Relaxed point defects in Au2Tm (I4/mmm)

Each is one defect in a periodic cell, named by the atoms that it adds and removes. Nearby atoms may have rearranged, and its site needn't be the most stable one. Unless it was free, the lattice is the bulk crystal's, which may come from another functional.

One Tm vacancy (Au32Tm15), relaxed in r2SCAN:
47
Lattice="7.3397 7.3397 0 0 -7.3397 8.9102 14.6793 -14.6793 17.8205" pbc="T T T"
Tm 3.67 3.67 0
Au 3.675 0 2.991
Au 7.34 3.665 2.991
Tm 1.825 -1.825 4.431
Tm 5.515 -1.825 4.479
Tm 5.515 1.825 4.479
Tm 9.165 1.825 4.479
Au 3.67 -3.67 5.916
Au 7.34 0 6
Au 5.51 -5.51 7.446
Au 1.806 -5.533 7.47
Au 5.533 -1.806 7.47
Au 9.146 -1.806 7.47
Tm 3.623 -7.34 8.91
Tm 7.34 -7.34 8.91
Tm 11.009 -3.67 8.91
Tm 7.34 -3.623 8.91
Au 5.51 -5.51 10.374
Au 9.169 -5.51 10.374
Au 9.146 -1.806 10.35
Au 12.85 -1.829 10.374
Au 7.34 -7.34 11.911
Au 11.004 -7.34 11.901
Au 11.009 -3.67 11.904
Au 14.679 -3.665 11.901
Tm 12.854 -5.515 13.341
Tm 9.165 -9.165 13.389
Au 7.34 -11.015 14.83
Au 11.009 -11.009 14.826
Au 11.015 -7.34 14.83
Au 14.679 -7.34 14.819
Au 12.873 -12.873 16.38
Au 9.169 -12.85 16.357
Au 12.85 -9.169 16.357
Au 16.509 -9.169 16.357
Tm 11.056 -14.679 17.82
Tm 14.679 -11.056 17.82
Au 12.873 -12.873 19.26
Au 16.486 -12.873 19.26
Au 16.509 -9.169 19.284
Au 20.213 -9.146 19.26
Au 14.679 -14.679 20.731
Au 18.349 -11.009 20.815
Tm 12.854 -16.504 22.251
Tm 16.504 -12.854 22.251
Au 14.679 -18.344 23.74
Au 18.344 -14.679 23.74

One Au vacancy (Au31Tm16), relaxed in r2SCAN:
47
Lattice="7.3397 7.3397 0 0 -7.3397 8.9102 14.6793 -14.6793 17.8205" pbc="T T T"
Au 3.63 0 2.985
Au 7.34 3.709 2.985
Tm 5.504 -1.836 4.457
Tm 9.175 1.836 4.457
Au 3.67 -3.67 5.913
Au 7.34 0 5.932
Au 5.505 -5.505 7.443
Au 1.822 -5.517 7.456
Au 5.517 -1.822 7.456
Au 9.162 -1.822 7.456
Tm 3.669 -7.34 8.911
Tm 3.67 -3.67 8.901
Tm 7.34 -3.669 8.911
Au 5.505 -5.505 10.373
Au 9.174 -5.505 10.373
Au 9.184 -1.844 10.381
Au 12.845 -1.834 10.373
Au 7.34 -7.34 11.907
Au 11.049 -7.34 11.896
Au 11.009 -3.67 11.908
Au 14.679 -3.709 11.896
Tm 9.175 -9.175 13.368
Tm 12.854 -5.514 13.36
Au 14.679 -7.34 14.697
Au 7.34 -11.012 14.826
Au 11.009 -11.009 14.823
Au 11.012 -7.34 14.826
Au 12.857 -12.857 16.366
Au 9.174 -12.845 16.353
Au 12.845 -9.174 16.353
Au 16.514 -9.174 16.353
Tm 11.011 -14.679 17.821
Tm 11.009 -11.009 17.811
Tm 14.679 -11.011 17.821
Tm 14.679 -7.34 17.815
Tm 14.679 -14.679 17.896
Au 12.835 -12.835 19.292
Au 16.523 -12.835 19.292
Au 16.514 -9.174 19.283
Au 20.175 -9.184 19.292
Au 18.349 -11.009 20.818
Tm 12.854 -16.505 22.27
Tm 16.505 -16.505 22.27
Tm 16.505 -12.854 22.27
Tm 20.183 -12.843 22.278
Au 14.679 -18.347 23.737
Au 18.347 -14.679 23.737
